Relaxed surfaces of Zr3O (P-31m)

Miller indices refer to the conventional cell with roughly a = 5.7 Å, c = 5.2 Å. A slab's termination, or an adsorbate's site, needn't be the most stable one. Unless it was free, the lattice is the bulk crystal's, which may come from another functional.

A (0001) slab (6 O and 18 Zr atoms), relaxed in r2SCAN:
24
Lattice="5.6718 0 0 -2.8359 4.9119 0 0 0 30.5788" pbc="T T F"
O 2.836 1.637 7.898
Zr 1.915 0.048 8.858
Zr 4.672 1.634 8.858
Zr 1.92 3.23 8.858
Zr 3.74 0.001 11.353
Zr 0.967 1.672 11.353
Zr 3.801 3.239 11.353
O 2.836 1.637 12.689
O 0 3.275 12.692
Zr -0.956 1.662 14.017
Zr 1.875 3.253 14.017
Zr -0.919 4.909 14.017
Zr 3.755 0.003 16.562
Zr 0.961 1.658 16.562
Zr 3.791 3.25 16.562
O 2.836 1.637 17.887
O 0 3.275 17.89
Zr -0.965 1.673 19.225
Zr 1.869 3.24 19.225
Zr -0.904 4.911 19.225
Zr 0.915 1.682 21.721
Zr -1.837 3.278 21.721
Zr 0.921 4.863 21.721
O 0 3.275 22.68

A (0001) slab (6 O and 18 Zr atoms), relaxed in r2SCAN with the first 8 atoms held:
24
Lattice="5.6718 0 0 -2.8359 4.9119 0 0 0 29.2496" pbc="T T F"
O 2.836 1.637 12.693
O 0 3.275 12.693
Zr 1.918 0 14.022
Zr -0.959 1.661 14.022
Zr 1.877 3.251 14.022
Zr 3.754 0 16.557
Zr 0.959 1.661 16.557
Zr -1.877 3.251 16.557
O 2.836 1.637 7.865
O 0 3.275 7.865
Zr 1.979 0 8.802
Zr -0.989 1.714 8.802
Zr 1.846 3.198 8.802
Zr 3.742 0 11.355
Zr 0.965 1.671 11.355
Zr -1.871 3.241 11.355
O 2.836 1.637 17.892
O 0 3.275 17.892
Zr 1.933 0 19.239
Zr -0.967 1.674 19.239
Zr 1.869 3.238 19.239
Zr 3.796 0 21.682
Zr 0.938 1.624 21.682
Zr -1.898 3.288 21.682

A (2-1-11) slab (10 O and 30 Zr atoms), relaxed in r2SCAN:
40
Lattice="7.69 0 0 1.4151 7.5586 0 0 0 25.3647" pbc="T T F"
Zr 7.879 2.321 7.605
O 5.616 2.55 7.562
Zr 5.742 4.766 7.65
O 3.54 5.051 7.562
Zr 3.732 7.317 7.605
Zr 5.344 0.328 7.963
Zr 3.341 2.774 8.047
Zr 1.306 5.192 7.963
Zr 0.189 0.157 9.964
Zr 5.784 2.664 9.991
Zr 3.682 5.195 9.991
O 5.6 0.355 10.19
O 1.38 5.439 10.19
Zr 3.32 0.572 10.417
Zr 1.173 3.158 10.417
Zr 6.804 5.648 10.364
Zr 5.797 0.586 12.457
Zr 3.693 3.066 12.52
Zr 1.643 5.59 12.457
O 3.507 0.783 12.682
O 1.415 3.303 12.682
Zr 1.229 1.02 12.845
Zr 6.815 3.5 12.908
Zr 4.694 6.055 12.908
Zr 3.748 0.928 14.947
Zr 1.601 3.514 14.947
Zr 7.223 5.997 15
O 7.012 3.731 15.174
O 4.957 6.205 15.174
Zr 6.828 1.422 15.374
Zr 4.733 3.929 15.401
Zr 2.654 6.45 15.374
Zr 1.581 1.312 17.318
Zr 7.268 3.758 17.401
Zr 5.031 6.452 17.401
Zr 8.285 6.878 17.715
O 6.996 1.536 17.803
Zr 4.733 1.764 17.759
Zr 2.605 4.327 17.759
O 2.797 6.594 17.803

A (2-1-12) slab (24 O and 72 Zr atoms), relaxed in r2SCAN:
96
Lattice="9.8238 0 0 0 15.3799 0 0 0 26.4902" pbc="T T F"
O 3.205 14.979 7.678
O 6.619 14.979 7.678
Zr 4.912 13.896 7.877
Zr 1.63 6.005 8.027
Zr 8.194 6.005 8.027
Zr 4.912 6.088 8.01
Zr 1.646 13.694 7.962
Zr 8.178 13.694 7.962
Zr 0 3.694 9.166
Zr 3.157 3.729 9.176
Zr 6.667 3.729 9.176
Zr 3.19 11.341 9.161
Zr 6.634 11.341 9.161
O 1.602 2.075 9.348
O 8.222 2.075 9.348
Zr 0 11.318 9.269
O 1.626 9.714 9.366
O 8.198 9.714 9.366
Zr 0 0.515 9.74
Zr 3.212 0.513 9.669
Zr 6.611 0.513 9.669
Zr 0 8.212 9.738
Zr 3.248 8.154 9.764
Zr 6.576 8.154 9.764
Zr 4.912 13.497 10.916
Zr 4.912 5.798 11.013
Zr 1.68 13.502 10.991
Zr 8.144 13.502 10.991
Zr 1.656 5.826 11.066
Zr 8.168 5.826 11.066
O 3.278 4.21 11.34
O 6.546 4.21 11.34
O 3.299 11.894 11.321
O 6.525 11.894 11.321
Zr 1.67 10.255 11.647
Zr 8.154 10.255 11.647
Zr 1.653 2.582 11.656
Zr 4.912 2.616 11.665
Zr 8.171 2.582 11.656
Zr 4.912 10.296 11.662
Zr 0 0.138 12.857
Zr 3.257 0.208 12.889
Zr 6.567 0.208 12.889
Zr 0 7.836 12.929
Zr 3.259 7.89 12.93
Zr 6.565 7.89 12.93
O 1.661 13.963 13.205
O 8.163 13.963 13.205
O 1.661 6.276 13.285
O 8.163 6.276 13.285
Zr 0 4.721 13.633
Zr 3.257 4.652 13.601
Zr 6.567 4.652 13.601
Zr 3.259 12.35 13.56
Zr 6.565 12.35 13.56
Zr 0 12.404 13.561
Zr 4.912 2.244 14.825
Zr 1.653 2.278 14.834
Zr 8.171 2.278 14.834
Zr 4.912 9.944 14.829
Zr 1.67 9.985 14.844
Zr 8.154 9.985 14.844
O 3.278 0.649 15.151
O 6.546 0.649 15.151
O 3.299 8.346 15.169
O 6.525 8.346 15.169
Zr 1.656 14.414 15.424
Zr 8.168 14.414 15.424
Zr 1.68 6.737 15.5
Zr 8.144 6.737 15.5
Zr 4.912 14.442 15.478
Zr 4.912 6.743 15.574
Zr 3.248 12.086 16.726
Zr 6.576 12.086 16.726
Zr 0 4.345 16.75
Zr 3.212 4.347 16.821
Zr 6.611 4.347 16.821
Zr 0 12.028 16.752
O 1.602 2.785 17.142
O 8.222 2.785 17.142
O 1.626 10.526 17.124
O 8.198 10.526 17.124
Zr 0 8.921 17.221
Zr 3.157 1.131 17.314
Zr 6.667 1.131 17.314
Zr 0 1.166 17.324
Zr 3.19 8.899 17.329
Zr 6.634 8.899 17.329
Zr 1.646 6.546 18.529
Zr 8.178 6.546 18.529
Zr 1.63 14.235 18.463
Zr 4.912 14.152 18.48
Zr 8.194 14.235 18.463
Zr 4.912 6.344 18.614
O 3.205 5.261 18.812
O 6.619 5.261 18.812

A (10-11) slab (6 O and 18 Zr atoms), relaxed in r2SCAN with the first 8 atoms held:
24
Lattice="5.6718 0 0 2.8359 7.148 0 0 0 25.0851" pbc="T T F"
Zr 4.713 2.107 11.068
Zr 3.795 5.041 11.655
Zr 1.918 0.966 12.275
O 5.672 6.023 12.551
Zr 6.631 3.948 12.81
Zr 7.549 6.972 13.482
O 2.836 4.898 13.741
Zr 3.754 2.807 14.017
Zr 7.576 5.523 7.718
Zr 3.873 1.197 8.244
Zr 4.785 4.358 8.776
O 5.608 2.246 8.993
Zr 0.948 0.201 9.251
Zr 1.874 3.135 9.764
O 2.885 1.076 10.205
Zr 6.586 6.154 10.49
Zr 4.716 5.828 14.617
Zr 0.898 1.816 15.27
Zr 1.984 4.733 15.83
O 2.877 2.647 16.143
Zr 3.657 0.556 16.284
Zr 4.715 3.525 16.865
O 5.412 1.379 17.249
Zr 3.629 6.692 17.375
